Relaxed crystal structures

Ra2NiN2 (I4/mmm), relaxed in r2SCAN:
{"group": "I4/mmm", "cell": {"a": 4.208, "c": 13.129}, "sites": [["Ra", "4e", 0, 0, 0.3544], ["Ni", "2a", 0, 0, 0], ["N", "4e", 0, 0, 0.1325]]}

SrMn2N2 (P-3m1), relaxed in r2SCAN:
{"group": "P-3m1", "cell": {"a": 3.598, "c": 6.17}, "sites": [["Sr", "1a", 0, 0, 0], ["Mn", "2d", "1/3", "2/3", 0.6163], ["N", "2d", "1/3", "2/3", 0.2878]]}

CaMn2N2 (Imm2), relaxed in r2SCAN:
{"group": "Imm2", "cell": {"a": 10.885, "b": 2.964, "c": 4.603}, "sites": [["Ca", "2a", 0, 0, 0.66], ["Mn", "4c", 0.2166, 0, 0.0703], ["N", "4c", 0.3499, 0, 0.3497]]}

CaMn2N2 (P-4m2), relaxed in r2SCAN:
{"group": "P-4m2", "cell": {"a": 3.547, "c": 5.575}, "sites": [["Ca", "1d", 0, 0, 0.5], ["Mn", "1a", 0, 0, 0], ["Mn", "1b", 0.5, 0.5, 0], ["N", "2g", 0, 0.5, 0.1969]]}

Li2FeN2 (Ibam), relaxed in r2SCAN:
{"group": "Ibam", "cell": {"a": 4.739, "b": 8.734, "c": 4.883}, "sites": [["Li", "8g", 0, 0.3004, 0.25], ["Fe", "4a", 0, 0, 0.25], ["N", "8j", 0.1663, 0.1296, 0]]}
